Relaxed structures: Ta3Fe on amorphous HfSiO4

The learned potential PET-MAD made the oxide and the electrode by melting and quenching. DFT then relaxed the atoms toward forces of 0.1 eV/Å.

A periodic stack of oxide and electrode (Fe18Hf19O76Si19Ta55), relaxed in r2SCAN:
187
Lattice="10.5 0 0 0 10.5 0 0 0 25.7902" pbc="T T T"
Hf 3.664 8.023 0.147
O 7.18 7.21 0.213
O 6.702 2.546 0.486
O 0.709 1.089 0.735
Si 9.739 1.855 0.754
O 5.53 9.251 0.761
O 1.752 9.073 0.851
Hf 5.576 1.004 1.238
Si 6.842 8.386 1.284
O 3.823 6.556 1.443
Hf 10.219 8.292 1.462
O 8.315 9.076 1.522
O 3.399 3.783 1.591
O 5.866 4.946 1.698
O 3.603 1.01 1.833
O 0.344 6.474 1.818
Si 4.272 5.099 1.94
O 9.068 1.982 2.223
O 8.805 4.811 2.166
Hf 7.217 3.654 2.327
Hf 1.884 0.007 2.408
O 6.827 0.351 2.532
O 6.464 7.718 2.728
O 5.529 2.432 2.816
O 10.465 9.844 2.791
Si 9.847 5.778 2.914
Hf 3.667 2.579 3.244
O 2.715 8.934 3.204
Hf 8.623 0.164 3.313
O 9.011 7.204 3.263
O 4.009 4.87 3.611
Si 7.575 7.693 3.902
O 2.211 1.158 4.043
O 7.148 4.154 4.305
O 0.009 5.236 4.255
O 7.819 9.159 4.505
Si 2.701 8.314 4.687
O 3.962 7.271 4.804
Si 3.933 5.682 5.021
O 8.982 0.817 5.146
O 7.134 6.723 5.103
O 1.383 7.547 5.123
O 4.087 1.974 5.286
Si 6.821 5.157 5.49
O 2.985 9.641 5.635
Si 2.861 0.854 5.689
O 2.695 5.109 5.876
O 5.218 5.151 5.866
Hf 0.692 5.894 6.067
O 1.483 1.325 6.44
Ta 7.653 10.181 6.523
Hf 9.975 1.747 6.726
O 10.339 4.016 6.742
O 8.217 2.811 6.858
O 7.564 5.14 6.94
Ta 5.243 1.286 6.978
O 9.658 6.814 6.983
Ta 7.776 7.704 7.499
Si 8.888 4.158 7.7
Ta 3.74 9.61 7.781
Ta 3.665 4.841 7.878
Ta 1.834 0.951 8.554
Ta 7.489 1.948 8.597
Ta 6.304 4.854 8.935
Ta 9.268 9.898 8.897
Ta 1.194 3.891 9.016
Ta 10.188 6.743 8.996
Ta 6.3 9.848 9.004
Fe 2.443 6.359 9.084
Ta 4.465 2.27 9.34
Fe 10.183 1.952 9.421
Ta 4.778 7.297 9.441
Ta 1.67 8.642 9.565
Ta 7.708 7.33 10.108
Ta 8.818 4.39 10.189
Ta 3.654 10.22 10.618
Fe 6.458 3.307 10.736
Ta 3.825 4.723 10.693
Ta 0.437 0.412 11.113
Fe 8.069 9.65 11.064
Fe 5.862 0.715 11.251
Ta 8.255 1.52 11.293
Ta 2.206 2.542 11.294
Ta 1.173 5.477 11.267
Ta 10.124 8.236 11.594
Fe 10.366 3.191 11.737
Ta 5.853 8.668 11.732
Ta 6.072 5.771 12.019
Ta 3.374 7.377 11.964
Fe 9.37 5.859 12.128
Ta 4.915 2.831 12.524
Ta 7.969 3.803 12.856
Fe 7.859 7.605 12.864
Ta 1.996 9.612 12.859
Fe 1.325 6.765 13.233
Ta 4.601 0.042 13.43
Ta 3.291 4.958 13.643
Ta 7.905 9.76 13.586
Ta 9.786 1.553 13.657
Ta 2.099 1.859 14.048
Ta 0.125 4.434 13.972
Ta 6.828 1.708 14.242
Fe 7.988 5.798 14.347
Ta 5.365 7.475 14.442
Ta 9.975 7.46 14.461
Ta 6.094 4.487 14.978
Ta 2.601 7.747 15.071
Ta 0.729 10.112 15.268
Fe 8.482 3.328 15.393
Fe 3.484 10.184 15.458
Fe 1.998 3.718 15.625
Ta 4.348 2.342 15.668
Fe 1.121 5.845 15.815
Ta 7.686 7.842 15.853
Ta 5.951 10.218 15.964
Ta 8.648 0.236 16.297
Ta 10.497 2.408 16.273
Ta 9.214 5.418 16.431
Ta 3.886 5.524 16.434
Fe 10.489 8.354 16.645
Fe 2.087 1.267 16.812
Ta 6.959 2.34 17.035
Ta 4.574 8.119 17.315
Fe 2.362 9.263 17.313
O 7.941 6.592 17.642
Fe 4.901 3.71 17.751
Ta 1.89 6.989 17.813
Ta 2.582 3.369 17.855
Ta 3.981 0.464 17.952
Ta 0.423 10.205 18.099
O 7.664 9.084 18.571
Si 7.328 7.524 18.802
O 5.717 7.312 19.021
Hf 6.778 0.195 19.264
Hf 4.473 5.725 19.528
O 5.869 4.176 19.685
O 2.45 6.303 19.753
O 4.782 0.397 19.955
O 10.295 9.118 20.066
O 8.113 7.211 20.194
O 10.493 6.458 20.409
O 7.272 1.907 20.457
Si 9.566 7.736 20.59
Si 6.622 3.409 20.871
O 1.297 4.206 20.89
Si 1.394 5.796 20.86
O 2.37 10.21 20.923
Si 3.7 0.624 21.139
O 0.192 1.541 21.27
O 3.187 2.14 21.299
O 8.098 4.034 21.3
O 7.568 9.773 21.313
O 4.323 5.757 21.623
Hf 0.598 10.092 21.67
Hf 8.904 2.317 21.777
O 9.474 8.178 22.235
Hf 1.692 2.896 22.34
O 5.851 3.136 22.273
O 1.701 6.405 22.34
Si 7.819 8.759 22.509
O 4.401 0.173 22.557
O 7.094 7.363 22.849
O 10.086 3.364 23.16
O 1.367 9.062 23.214
Hf 3.575 5.754 23.388
O 10.1 0.374 23.538
O 7.847 1.703 23.469
O 2.589 4.075 23.563
O 2.244 1.23 23.765
Hf 0.594 7.237 23.887
O 7.823 9.568 23.943
Si 3.778 0.616 23.971
Si 8.611 0.442 24.193
Hf 6.187 3.014 24.234
Si 9.454 4.186 24.442
O 7.811 4.42 24.354
O 5.224 4.755 24.372
Hf 6.612 6.295 24.413
O 10.034 5.676 24.47
O 4.797 7.229 24.48
O 4.875 1.478 24.805
O 2.304 6.961 24.814
O 3.334 9.879 24.931
Hf 1.211 10.194 24.917
O 10.29 8.574 25.24
O 8.791 0.773 25.745
O 9.792 3.252 25.734

A periodic stack of oxide and electrode (Fe18Hf19O76Si19Ta55), relaxed in r2SCAN:
187
Lattice="10.5 0 0 0 10.5 0 0 0 27.0577" pbc="T T T"
Hf 9.522 4.412 0.33
O 9.366 6.533 0.265
O 1.019 4.273 0.419
O 2.155 10.402 0.534
O 4.877 0.846 0.575
O 1.672 7.429 0.628
O 8.295 0.764 0.712
O 3.471 5.158 0.798
Hf 5.705 9.487 1.014
O 3.105 2.602 1.154
Si 2.353 4.089 1.279
O 7.356 8.554 1.277
Hf 0.954 9.162 1.466
O 9.548 2.762 1.822
O 6.406 3.316 1.752
Hf 8.356 6.991 1.889
Si 9.173 1.218 2.022
Hf 4.903 2.101 2.225
O 6.537 6.059 2.198
O 4.29 8.83 2.176
O 9.026 5.038 2.285
O 10.394 0.245 2.414
O 6.121 0.406 2.779
O 1.969 4.273 2.828
Si 6.247 4.604 2.775
O 9.838 8.012 2.962
O 4.701 4.166 3.233
O 2.111 9.598 3.351
O 8.333 1.402 3.485
Si 3.625 8.918 3.637
Hf 9.032 3.612 3.791
Si 7.167 0.288 4.038
O 4.077 1.983 4.041
O 0.525 2.392 4.125
O 7.158 4.28 4.097
O 3.397 7.38 4.076
O 7.928 9.364 4.051
Si 1.37 3.805 4.237
Si 9.263 8.496 4.432
Hf 1.072 0.45 4.486
O 0.108 4.784 4.558
O 4.418 9.765 4.722
Si 4.209 3.737 4.806
O 2.607 3.682 5.233
O 10.356 9.469 5.208
O 8.813 7.213 5.299
O 4.458 5.319 5.405
O 6.647 0.662 5.516
Si 3.518 6.641 5.502
O 2.394 0.75 5.769
O 5.257 3.011 5.829
Hf 4.447 0.923 5.922
O 8.772 3.526 5.933
O 2.033 6.448 6.082
Hf 9.718 5.428 6.444
O 4.364 7.541 6.58
Ta 6.819 4.298 6.654
Ta 7.778 7.539 7.304
Ta 10.217 9.403 7.429
Ta 7.598 0.164 7.542
O 4.071 1.708 7.845
Si 3.917 8.761 7.803
Ta 8.799 2.83 8.04
Ta 1.742 6.714 8.032
Ta 5.391 6.143 8.099
Fe 9.933 7.285 8.368
Fe 0.478 4.814 8.574
Fe 6.213 9.092 8.633
Ta 2.339 2.406 8.756
Ta 5.741 3.091 9.034
Ta 8.073 5.232 9.029
Ta 4.447 0.285 9.358
Ta 1.83 9.19 9.452
Ta 10.148 0.866 9.617
Fe 7.101 0.909 9.713
Ta 8.675 8.972 9.784
Ta 2.934 5.075 10.029
Ta 4.355 7.609 10.007
Fe 6.905 7.221 10.096
Ta 0.232 3.549 10.429
Fe 5.758 4.845 10.63
Fe 3.567 2.97 10.713
Ta 10.455 6.44 10.75
Ta 7.974 3.032 10.973
Ta 2.257 1.005 11.224
Fe 8.025 5.595 11.406
Ta 6.05 9.423 11.39
Fe 2.286 7.002 11.459
Ta 0.298 9.499 11.785
Ta 8.225 0.341 11.915
Ta 5.45 1.7 12.005
Ta 3.387 8.951 12.337
Ta 5.671 6.72 12.384
Ta 8.388 7.987 12.447
Ta 10.465 1.89 12.515
Ta 4.299 4.39 12.76
Ta 1.586 4.521 12.871
Fe 6.801 4.253 13.048
Ta 9.3 4.796 13.226
Ta 0.532 7.37 13.402
Fe 2.88 2.376 13.61
Fe 4.341 0.201 13.853
Ta 1.808 0.083 14.023
Ta 8.09 2.237 13.999
Fe 5.18 8.195 14.177
Ta 3.153 6.661 14.256
Ta 9.571 10.072 14.432
Ta 6.739 10.215 14.351
Ta 5.401 2.607 14.789
Ta 5.873 5.538 14.95
Ta 0.492 2.565 15.015
Ta 8.342 7.346 15.167
Ta 0.362 5.513 15.442
Fe 1.241 8.396 15.495
Ta 3.041 4.262 15.594
Ta 3.464 9.11 15.804
Ta 8.287 4.214 16.092
Ta 3.265 1.494 16.155
Fe 6.122 8.298 16.347
Fe 5.445 10.452 16.387
Fe 9.271 1.299 16.467
Ta 0.738 0.029 16.743
Ta 6.973 1.684 16.83
Fe 9.924 7.981 16.826
Ta 4.531 6.691 17.049
Ta 5.524 4.096 17.247
Ta 1.848 6.718 17.167
Ta 0.345 3.492 17.34
Ta 8.246 9.599 17.321
Ta 7.337 6.433 17.484
Ta 9.932 6.036 18.343
O 8.403 9.618 19.299
O 10.062 0.849 20.386
O 0.322 8.777 20.411
Si 9.546 9.803 20.383
O 9.826 6.075 20.541
O 7.438 4.793 20.988
O 4.385 2.994 21.1
O 1.665 2.418 21.204
O 9.719 3.373 21.169
Si 9.009 4.839 21.314
Si 0.088 2.008 21.398
Hf 5.59 4.474 21.695
Si 3.147 2.316 21.885
O 8.958 9.184 21.881
Hf 0.133 7.677 22.028
O 3.355 0.736 22.237
O 4.364 5.904 22.245
O 2.07 8.366 22.599
O 10.376 1.229 22.822
O 9.208 5.359 22.881
O 1.146 5.971 22.93
O 3.158 3.157 23.305
Hf 3.037 6.704 23.432
O 6.715 0.13 23.543
O 6.259 4.039 23.469
Hf 3.061 9.913 23.603
O 0.424 3.515 23.806
Si 0.035 5.048 23.789
Hf 8.282 9.353 23.776
O 10.007 8.148 24.041
O 4.427 8.369 24.076
O 7.089 7.896 24.382
Hf 0.342 1.723 24.655
O 1.792 0.253 24.837
Si 3.135 3.611 24.844
Si 6.019 0.467 24.945
O 4.39 0.597 24.913
O 2.923 5.219 24.948
O 9.075 0.295 25.105
O 2.125 7.556 25.198
Si 5.646 7.989 25.205
O 10.339 5.552 25.3
Hf 6.14 4.428 25.358
O 5.344 6.293 25.373
O 2.058 2.645 25.614
O 6.891 1.671 25.689
O 4.498 3.277 25.68
Hf 0.182 7.51 25.944
O 6.272 9.63 25.882
Si 8.406 1.298 26.228
O 9.552 2.462 26.156
O 7.75 4.407 26.396
Hf 3.162 1.178 26.595
Hf 3.272 6.713 26.694
O 4.738 8.126 26.726
O 10.21 9.081 27.032

A periodic stack of oxide and electrode (Fe18Hf19O76Si19Ta55), relaxed in r2SCAN:
187
Lattice="10.5 0 0 0 10.5 0 0 0 26.1912" pbc="T T T"
O 5.811 10.192 0.194
Hf 1.387 2.872 0.337
O 3.667 5.937 0.472
O 9.983 2.529 0.559
Hf 10.489 6.762 0.748
O 1.46 8.139 0.931
Si 2.32 9.503 0.888
O 8.307 10.378 1.081
O 5.715 7.713 1.305
Si 5.34 9.285 1.476
O 1.489 0.246 1.597
O 9.072 7.687 1.595
O 3.736 9.34 1.7
O 2.432 2.994 2.045
O 7.777 3.348 1.968
O 0.431 5.332 2.111
Hf 4.626 6.288 2.068
O 4.913 4.085 2.343
Hf 8.421 9.192 2.743
Si 6.521 3.976 2.777
O 6.223 9.738 2.753
Si 3.721 2.97 2.949
O 4.616 1.648 3.001
Si 0.826 0.289 3.123
O 6.651 5.608 3.052
O 10.244 9.624 3.306
O 0.065 1.702 3.356
O 3.429 6.788 3.51
Si 0.185 5.432 3.69
O 7.912 0.668 3.944
Hf 8.809 2.377 3.85
O 9.072 5.29 3.961
O 6.689 3.16 4.148
O 7.848 7.75 4.126
O 2.046 0.125 4.176
Hf 5.826 0.705 4.234
O 0.838 6.811 4.232
Si 7.723 6.187 4.257
O 3.369 3.48 4.456
O 0.826 4.206 4.565
Si 2.379 6.953 4.751
O 4.518 9.898 4.847
Si 2.977 9.896 5.282
Si 2.217 4.143 5.429
O 2.497 8.361 5.508
O 7.15 5.585 5.667
O 8.693 2.777 5.783
O 2.632 5.687 5.752
O 5.658 1.711 6.004
Hf 6.676 3.587 6.327
O 2.87 0.273 6.658
O 2.155 3.217 6.763
O 4.809 3.976 6.944
Hf 3.966 2.085 7.123
Ta 7.54 6.357 7.724
Ta 9.136 2.655 7.771
Ta 0.524 8.293 8.605
Ta 7.581 9.224 8.66
Ta 2.503 10.307 8.677
Ta 1.178 3.333 8.781
Fe 7.508 4.068 8.795
Fe 7.383 1.452 8.904
Ta 5.155 4.599 8.858
Ta 5.191 7.464 8.971
Fe 5.414 9.895 9.138
Ta 2.267 5.974 9.191
Ta 9.705 5.393 9.269
Ta 10.072 0.32 9.404
Fe 2.949 8.217 9.717
Ta 4.375 1.573 9.859
Fe 7.455 6.427 9.98
Ta 9.175 2.651 10.647
Ta 9.309 8.4 10.704
Ta 3.376 3.971 10.877
Fe 0.874 7.006 10.941
Ta 7.17 0.375 10.991
Ta 1.504 1.723 11.043
Fe 6.628 8.429 11.136
Ta 4.446 9.33 11.342
Ta 1.512 9.498 11.36
Ta 6.204 3.105 11.531
Ta 0.571 4.688 11.49
Ta 5.538 5.897 11.464
Fe 8.19 4.503 11.68
Ta 2.987 6.952 12.201
Ta 9.688 0.252 12.294
Ta 8.271 6.724 12.461
Ta 3.889 1.534 12.638
Fe 10.22 2.902 12.97
Fe 2.116 3.159 13.04
Fe 8.04 9.082 13.248
Ta 0.385 7.942 13.487
Ta 4.07 4.39 13.584
Fe 1.453 5.579 13.603
Ta 5.56 7.667 13.732
Ta 8.077 2.128 13.777
Ta 3.151 9.404 13.831
Ta 5.934 10.482 13.778
Ta 1.17 1.014 14.012
Ta 6.69 4.922 13.997
Fe 5.723 2.489 14.293
Ta 9.508 4.808 14.354
Ta 9.747 9.906 15.144
Ta 3.107 6.708 15.22
Ta 8.149 7.362 15.234
Ta 1.726 3.853 15.433
Ta 3.444 1.406 15.572
Fe 9.817 2.471 15.587
Fe 7.218 9.612 15.839
Fe 5.891 6.392 16.066
Ta 0.277 6.611 16.065
Ta 4.769 9.273 16.196
Ta 7.565 3.725 16.339
Ta 4.513 4.251 16.381
Ta 1.884 9.095 16.375
Ta 5.933 1.496 16.477
Ta 8.572 1.042 16.999
Ta 0.92 1.253 16.961
Ta 10.288 4.12 17.465
Fe 8.344 5.877 17.468
Ta 9.718 8.775 17.522
Fe 3.118 0.234 17.706
Ta 2.189 5.61 17.656
Ta 4.398 7.25 17.876
Ta 7.03 8.075 17.872
Ta 2.537 3.055 18.197
Ta 6.21 5.195 18.337
O 2.579 7.2 18.99
O 0.393 8.689 19.633
Si 1.275 7.345 19.906
O 6.417 10.291 19.934
O 3.671 0.521 20.046
Hf 8.604 5.911 20.01
O 7.822 7.968 20.083
O 0.259 6.086 20.157
O 9.048 10.321 20.268
O 2.476 2.876 20.391
O 6.645 5.157 20.366
O 1.068 0.527 20.649
Si 7.698 9.505 20.601
O 4.581 8.628 20.746
Si 4.947 10.184 20.663
Si 2.456 1.311 20.826
Si 0.004 9.842 20.774
Hf 1.743 4.789 21.304
O 9.048 4.304 21.357
O 1.986 7.31 21.383
O 3.683 5.424 21.46
Hf 5.515 4.768 22.003
O 5.125 0.369 22.133
O 8.552 1.643 22.199
O 10.426 9.077 22.186
O 7.426 9.58 22.221
O 0.423 2.835 22.277
Si 9.267 3.059 22.338
Hf 3.926 7.555 22.3
O 6.305 3.012 22.389
O 2.63 1.364 22.5
O 5.706 6.631 22.701
O 0.584 5.81 22.781
O 2.619 9.188 22.885
Hf 6.779 1.27 23.036
O 2.417 3.913 23.182
O 8.242 6.64 23.192
Si 1.677 2.486 23.292
Hf 1.071 7.825 23.266
Hf 6.964 8.113 23.496
O 5.02 8.815 23.768
O 8.982 3.57 23.923
O 2.824 6.841 23.91
Hf 3.781 10.383 23.965
O 4.852 4.428 24.083
Hf 9.56 5.574 24.069
O 4.997 1.617 24.346
O 1.387 1.897 24.725
O 10.498 7.246 24.889
O 7.634 1.17 24.986
Hf 3.037 5.16 24.966
O 7.686 9.03 25.035
Si 4.975 3.09 25.077
O 2.754 9.978 25.586
O 1.209 4.689 25.682
O 3.522 3.226 25.799
O 6.302 3.342 25.939
Hf 8.344 3.283 26.036
O 8.974 5.21 25.996
Si 7.419 10.345 25.955

A periodic stack of oxide and electrode (Fe18Hf19O76Si19Ta55), relaxed in r2SCAN:
187
Lattice="10.5 0 0 0 10.5 0 0 0 26.14" pbc="T T T"
O 8.958 2.066 0.294
O 9.537 6.884 0.311
Hf 4.42 2.154 0.426
Si 0.063 2.262 0.419
O 0.777 0.787 0.509
O 3.711 0.079 0.759
O 6.305 2.409 0.868
O 1.729 5.44 0.988
O 8.101 4.425 1.053
O 7.109 7.717 1.06
Si 7.829 2.853 1.171
Hf 0.71 7.204 1.171
O 9.97 9.178 1.309
O 0.423 3.056 1.811
Si 0.53 10.311 1.806
O 3.255 2.516 1.949
O 1.838 9.252 1.936
O 4.01 5.532 2.006
Hf 8.293 6.169 1.992
Si 3.404 9.809 2.198
O 4.487 8.64 2.347
Hf 2.25 4.096 2.434
O 8.21 2.216 2.675
O 10.195 6.404 2.738
O 0.19 0.653 3.085
O 6.604 10.468 3.214
O 7.599 5.124 3.547
O 7.854 7.736 3.525
O 3.385 0.136 3.598
Si 3.885 5.991 3.595
O 2.423 6.827 3.623
Si 7.293 1.323 3.736
Hf 5.926 8.603 3.718
Hf 10.249 2.522 3.878
O 0.866 4.317 3.962
O 3.412 4.536 4.18
O 5.15 6.756 4.172
O 6.332 2.34 4.47
Hf 0.754 6.38 4.605
O 8.558 0.874 4.743
O 10.32 8.185 4.778
Si 8.762 7.831 4.886
O 9.048 3.584 5.094
Si 8.055 4.847 5.058
Si 3.647 10.418 5.218
O 1.145 2.131 5.278
O 4.788 9.205 5.328
O 8.93 6.258 5.461
O 7.835 8.966 5.642
O 4.223 1.223 5.983
O 2.238 10.019 5.976
Si 8.224 0.008 6.111
Hf 2.297 3.709 6.118
O 6.904 4.676 6.202
O 1.53 5.627 6.264
Hf 5.97 2.687 6.423
O 4.268 3.705 6.62
O 6.965 0.734 6.786
Hf 0.896 0.976 6.995
O 9.577 10.495 6.979
Ta 4.9 8.056 7.365
Ta 2.272 8.85 7.822
Ta 3.731 1.263 8.121
Ta 6.514 5.631 8.148
Ta 1.825 5.873 8.316
Ta 4.145 4.154 8.643
Ta 9.422 6.763 8.754
Ta 6.495 0.631 8.91
Ta 1.646 3.133 9.037
Ta 9.813 9.536 8.952
Ta 7.017 8.301 9.115
Fe 4.129 6.579 9.201
Ta 6.94 3.207 9.399
Ta 4.214 9.39 9.613
Ta 1.749 0.434 9.787
Ta 9.544 1.952 9.966
Fe 7.91 5.673 10.125
Ta 1.389 7.967 10.206
Fe 8.232 10.458 10.507
Ta 0.058 5.271 10.667
Ta 4.128 1.966 10.792
Ta 5.656 4.711 11.136
Fe 6.211 7.241 11.058
Ta 2.712 4.786 11.186
Fe 0.723 2.622 11.427
Ta 8.814 7.877 11.448
Ta 5.969 9.788 11.621
Ta 3.884 7.379 11.708
Ta 6.876 1.946 11.773
Ta 0.056 10.339 11.78
Ta 8.597 3.877 12.081
Ta 2.949 9.922 12.388
Fe 7.436 5.977 12.849
Ta 1.171 7.35 12.756
Fe 4.379 3.317 12.901
Fe 0.656 4.44 13.029
Fe 9.643 6.104 12.959
Fe 5.077 5.887 13.119
Fe 6.337 7.995 13.289
Ta 8.191 10.29 13.27
Ta 2.218 2.087 13.352
Ta 5.067 1.173 13.702
Ta 10.038 1.922 13.938
Ta 2.998 5.208 14.049
Ta 6.394 3.94 14.098
Ta 0.822 9.698 14.506
Ta 8.573 7.778 14.618
Ta 3.419 8.071 14.555
Fe 7.753 1.942 14.678
Fe 8.883 4.515 14.74
Ta 6.166 9.567 15.145
Fe 3.46 0.128 15.289
Ta 0.919 3.92 15.407
Ta 5.864 6.563 15.423
Ta 0.759 6.866 15.426
Ta 3.714 2.92 15.74
Ta 8.984 10.453 16.041
Ta 1.237 1.276 16.32
Ta 6.31 1.578 16.471
Fe 6.756 3.98 16.639
Ta 9.151 2.833 16.661
Ta 8.637 5.76 16.745
Ta 3.183 5.94 16.847
Fe 9.941 8.411 16.878
Fe 4.561 8.627 16.93
Ta 2.08 8.896 17.035
Ta 7.328 8.29 17.279
Fe 0.694 5.393 17.354
Ta 3.832 0.517 17.539
Ta 4.773 3.824 18.002
Ta 1.662 3.425 18.145
Ta 5.834 6.248 18.12
Si 0.827 6.837 18.966
O 2.24 7.854 19.049
O 10.206 8.165 19.022
Ta 4.2 8.289 19.096
O 6.543 1.16 19.804
O 8.168 9.538 19.774
O 4.638 2.955 19.909
Si 9.736 9.217 20.148
O 1.756 3.403 20.28
O 0.707 6.203 20.499
O 0.173 10.496 20.451
O 5.585 9.359 20.622
Si 6.985 10.311 20.562
Si 5.981 2.421 20.676
O 7.154 3.47 20.984
Hf 3.175 2.477 21.448
O 2.552 0.634 21.736
O 9.917 8.546 21.655
Hf 1.133 4.85 21.779
O 3.265 4.895 21.837
O 4.494 7.296 21.817
Si 5.593 8.478 22.042
O 7.409 0.175 22.073
O 5.213 1.955 22.07
O 7.07 7.912 22.105
Hf 0.953 10.158 22.253
Si 4.321 5.841 22.581
O 10.163 3.616 22.664
Hf 7.48 4.216 22.763
O 5.716 5.155 22.928
O 8.742 5.699 22.903
O 2.043 3.049 23.04
Hf 8.759 7.59 23.05
O 1.068 6.416 23.244
O 5.164 9.484 23.257
O 0.251 1.057 23.388
Si 0.559 2.636 23.601
O 2.334 8.884 23.588
Hf 6.535 0.906 23.736
O 7.337 2.672 23.943
O 3.549 6.391 23.993
Si 2.104 7.299 24.049
O 9.8 8.762 24.361
O 7.406 7.607 24.741
O 4.679 1.036 24.77
Hf 3.918 9.691 24.872
O 0.568 2.97 25.198
O 7.444 10.359 25.158
O 3.75 3.809 25.715
O 2.12 7.451 25.681
O 4.94 8.284 25.692
O 5.655 5.852 25.927
Si 6.249 7.32 25.853
Hf 8.622 8.941 25.879
Hf 3.669 5.674 26.129

A periodic stack of oxide and electrode (Fe18Hf19O76Si19Ta55), relaxed in r2SCAN:
187
Lattice="10.5 0 0 0 10.5 0 0 0 27.5091" pbc="T T T"
O 5.207 2.813 0.082
O 9.794 7.732 0.084
O 1.51 9.47 0.131
O 3.514 0.683 0.197
Hf 7.979 6.388 0.394
O 4.225 8.398 0.37
O 6.64 4.998 0.91
O 9.689 2.816 1.023
Si 5.513 3.888 1.254
O 4.05 4.659 1.503
O 8.995 10.443 1.511
Hf 0.603 6.856 1.659
Si 1.636 9.917 1.7
O 2.728 6.746 1.794
O 1.107 0.906 1.909
O 7.514 7.736 1.939
Si 4.463 8.973 1.923
O 5.714 10 1.942
O 9.392 5.89 2.192
O 0.564 8.815 2.358
O 3.061 9.627 2.404
O 1.431 4.69 2.518
Si 2.931 5.297 2.514
Hf 9.909 1.631 2.58
O 5.947 3.151 2.609
Hf 7.523 9.723 2.611
O 4.84 7.757 2.922
O 7.89 1.496 3.353
Hf 7.802 6.485 3.711
O 0.853 6.835 3.713
Si 7.074 2.901 3.777
O 8.082 4.229 3.807
Hf 10.404 4.877 4.018
O 3.53 5.467 4.025
O 8.373 8.647 4.104
O 0.077 2.753 4.173
O 0.144 0.034 4.333
Hf 10.37 8.494 4.454
O 9.299 6.367 4.926
Hf 4.703 7.566 4.876
O 3.018 1.892 5.024
O 6.329 6.583 4.983
O 4.805 9.573 4.979
O 6.204 2.705 5.131
Hf 1.14 1.451 5.459
O 1.266 4.87 5.517
Si 2.779 5.386 5.511
Hf 4.493 2.493 6.13
O 3.188 6.836 6.09
O 2.49 9.862 6.215
O 3.573 4.276 6.366
O 0.417 8.304 6.374
Si 4.127 9.848 6.428
O 0.316 0.349 7
O 4.572 0.718 7.166
O 4.75 8.505 7.189
Si 1.246 9.458 7.362
Ta 2.05 3.758 7.922
Ta 0.068 7.005 8.101
Ta 3.496 7.149 8.512
Ta 6.349 8.553 8.681
Ta 0.567 1.425 8.78
Ta 3.429 1.474 8.987
Ta 9.861 4.19 9.039
Fe 1.689 5.776 9.233
Ta 8.048 6.423 9.181
Ta 4.215 4.191 9.63
Ta 9.276 9.295 9.599
Ta 1.625 8.936 9.774
Fe 8.986 2.044 10.044
Ta 6.773 0.565 10.087
Ta 7.153 3.701 10.238
Ta 5.501 6.451 10.381
Ta 4.46 9.264 10.681
Fe 2.267 0.64 10.849
Ta 1.72 3.629 10.785
Ta 10.258 6.466 10.913
Ta 7.376 8.269 11.299
Ta 2.838 6.703 11.403
Ta 4.542 1.824 11.492
Fe 8.508 10.372 11.68
Ta 0.081 1.12 11.784
Ta 9.6 3.952 12.063
Ta 0.353 8.646 12.405
Ta 4.766 4.471 12.51
Ta 7.47 2.207 12.586
Ta 7.335 5.684 12.626
Ta 6.031 10.352 12.907
Ta 5.009 7.638 13.047
Ta 2.286 2.497 13.177
Fe 9.345 6.716 13.248
Ta 3.216 10.16 13.193
Ta 1.198 5.516 13.337
Fe 9.078 10.406 13.805
Fe 0.934 10.343 14.001
Ta 7.536 8.445 14.152
Fe 3.471 5.341 14.285
Ta 10.089 2.345 14.378
Ta 4.878 2.102 14.483
Ta 7.269 3.848 14.846
Ta 2.71 7.586 14.787
Ta 10.304 8.172 15.196
Ta 7.581 0.978 15.315
Fe 2.314 1.312 15.327
Ta 9.885 5.155 15.41
Ta 5.525 6.358 15.536
Fe 7.995 6.624 15.484
Ta 5.057 9.504 15.474
Ta 1.979 3.881 15.76
Fe 10.174 0.354 15.988
Fe 4.674 3.869 16.394
Fe 8.209 9.25 16.44
Fe 9.217 2.83 16.524
Ta 2.065 9.732 16.456
Fe 3.345 5.863 16.837
Ta 3.679 1.804 17.204
Ta 1.26 6.829 17.213
Ta 6.527 2.679 17.371
Ta 7.798 5.027 17.408
Fe 9.431 6.995 17.405
Ta 0.745 1.854 17.547
Ta 4.152 8.068 17.602
Ta 6.918 7.643 17.83
Ta 6.384 10.414 17.796
Fe 8.579 0.93 17.888
Fe 10.431 4.557 17.864
Ta 10.159 9.423 18.019
Ta 2.233 4.277 18.37
Ta 5.113 5.395 18.359
Ta 8.969 3.036 19.122
O 8.139 7.627 19.764
O 10.322 9.245 20.176
O 5.167 5.311 20.493
Hf 7.1 5.94 20.486
O 8.249 4.335 20.831
Si 9.268 8.161 20.799
O 1.625 1.161 21.322
Hf 10.329 0.494 21.353
O 9.354 2.239 21.41
O 10.002 6.929 21.519
O 3.188 3.304 21.625
Hf 3.682 5.16 21.857
O 1.99 6.137 21.93
O 8.557 9.127 21.928
Si 9.064 3.689 22.089
O 7.093 6.996 22.142
Si 2.69 1.909 22.287
O 10.442 4.482 22.331
Si 0.472 6.02 22.45
O 3.97 0.988 22.584
O 5.994 9.422 22.557
Si 7.259 8.472 22.748
O 10.461 0.138 23.288
O 4.865 5.814 23.326
O 8.13 3.733 23.39
O 1.95 2.221 23.724
Hf 5.315 0.306 23.779
O 6.835 1.505 23.825
O 0.356 6.44 24.005
O 3.122 4.404 24.264
O 7.615 8.399 24.327
Si 7.169 2.95 24.452
O 5.768 3.75 24.676
Si 4.661 4.933 24.655
Si 0.504 10.395 24.775
Si 2.127 3.273 24.933
O 2.108 10.292 24.929
O 0.675 3.749 25.405
O 10.424 8.934 25.37
O 5.313 9.196 25.367
O 4.538 1.068 25.531
Si 6.831 8.645 25.73
O 7.991 2.848 25.832
Hf 0.46 7.012 25.849
O 2.494 7.71 25.881
O 10.313 0.834 25.969
O 4.549 5.584 26.115
O 2.883 2.878 26.317
Hf 3.357 9.713 26.338
Hf 9.668 3.408 26.639
O 6.86 7.276 26.577
O 7.763 9.695 26.571
O 9.293 5.365 26.691
Si 4.082 1.919 26.842
Hf 9.627 9.807 27.165
Hf 3.356 6.608 27.276
O 1.397 5.997 27.366
